Relaxed surfaces of ScHS2 (Cmc21)

Miller indices refer to the conventional cell with roughly a = 3.8 Å, b = 17.5 Å, c = 5.1 Å. A slab's termination, or an adsorbate's site, needn't be the most stable one. Unless it was free, the lattice is the bulk crystal's, which may come from another functional.

A (010) slab (4 H, 8 S and 4 Sc atoms), relaxed in r2SCAN+rVV10:
16
Lattice="3.7445 0 0 0 5.0867 0 0 0 29.6475" pbc="T T F"
H 0 3.722 7.537
S 0 2.417 7.87
Sc 1.872 2.53 9.656
S 1.872 5.073 9.843
S 0 2.53 11.486
Sc 0 5.079 11.669
S 1.872 4.944 13.443
H 1.872 1.133 13.888
H 1.872 3.676 15.76
S 1.872 2.401 16.204
Sc 0 2.535 17.978
S 0 5.074 18.162
S 1.872 2.53 19.804
Sc 1.872 5.073 19.992
S 0 4.96 21.777
H 0 1.178 22.11
